Relaxed structures: Fddd TiGe2(010) on P63/mmc MoS2(0001)

3 cells of TiGe2(010) on 7 of MoS2(0001), with [301] along [5-4-10]; the film is strained by −3.3% and −3.9% in the plane and +2.0% along its normal. The learned potential PET-MAD placed the film on the substrate, for up to three pairs of terminations. DFT then relaxed up to 6 Å on each side of the interface, with the rest of the substrate held and the rest of the film rigid, and the same atoms of each slab alone.

The strained slab of Fddd TiGe2(010) alone (36 Ge and 18 Ti atoms), relaxed in r2SCAN+rVV10:
54
Lattice="-1.5874 8.2483 0 -6.3495 -5.4989 0 0 0 25.6" pbc="T T F"
Ge -3.657 -1.682 6.698
Ge -6.81 1.98 6.7
Ge -2.07 2.901 6.704
Ti -2.857 0.607 7.483
Ti -6.03 4.275 7.482
Ti -1.267 5.192 7.483
Ge -0.474 1.063 7.94
Ge -5.237 0.149 7.963
Ge -3.652 4.742 7.951
Ge -6.032 -2.146 8.681
Ge -4.443 2.445 8.677
Ge -2.857 7.027 8.688
Ti -3.649 -1.686 9.595
Ti -6.824 1.98 9.594
Ti -2.062 2.897 9.595
Ge -2.857 0.607 10.254
Ge -6.032 4.271 10.254
Ge -1.27 5.188 10.254
Ge -5.238 0.148 10.972
Ge -0.476 1.064 10.973
Ge -3.651 4.73 10.972
Ti -6.033 -2.144 11.641
Ti -4.445 2.439 11.641
Ti -2.858 7.021 11.642
Ge -3.652 -1.686 12.439
Ge -6.827 1.98 12.439
Ge -2.064 2.896 12.439
Ge -2.859 0.604 13.162
Ge -6.034 4.27 13.162
Ge -1.272 5.187 13.162
Ti -5.239 0.146 13.897
Ti -0.477 1.062 13.897
Ti -3.651 4.728 13.897
Ge -6.036 -2.146 14.64
Ge -4.449 2.437 14.64
Ge -2.861 7.019 14.64
Ge -3.655 -1.689 15.32
Ge -6.83 1.977 15.32
Ge -2.068 2.893 15.32
Ti -2.86 0.603 16.01
Ti -6.035 4.268 16.01
Ti -1.273 5.185 16.01
Ge -5.239 0.141 16.898
Ge -0.477 1.058 16.898
Ge -3.651 4.723 16.898
Ge -6.036 -2.149 17.565
Ge -4.448 2.434 17.565
Ge -2.861 7.016 17.565
Ti -3.653 -1.694 18.107
Ti -6.828 1.972 18.107
Ti -2.065 2.888 18.107
Ge -2.865 0.597 18.903
Ge -6.04 4.263 18.903
Ge -1.278 5.179 18.903
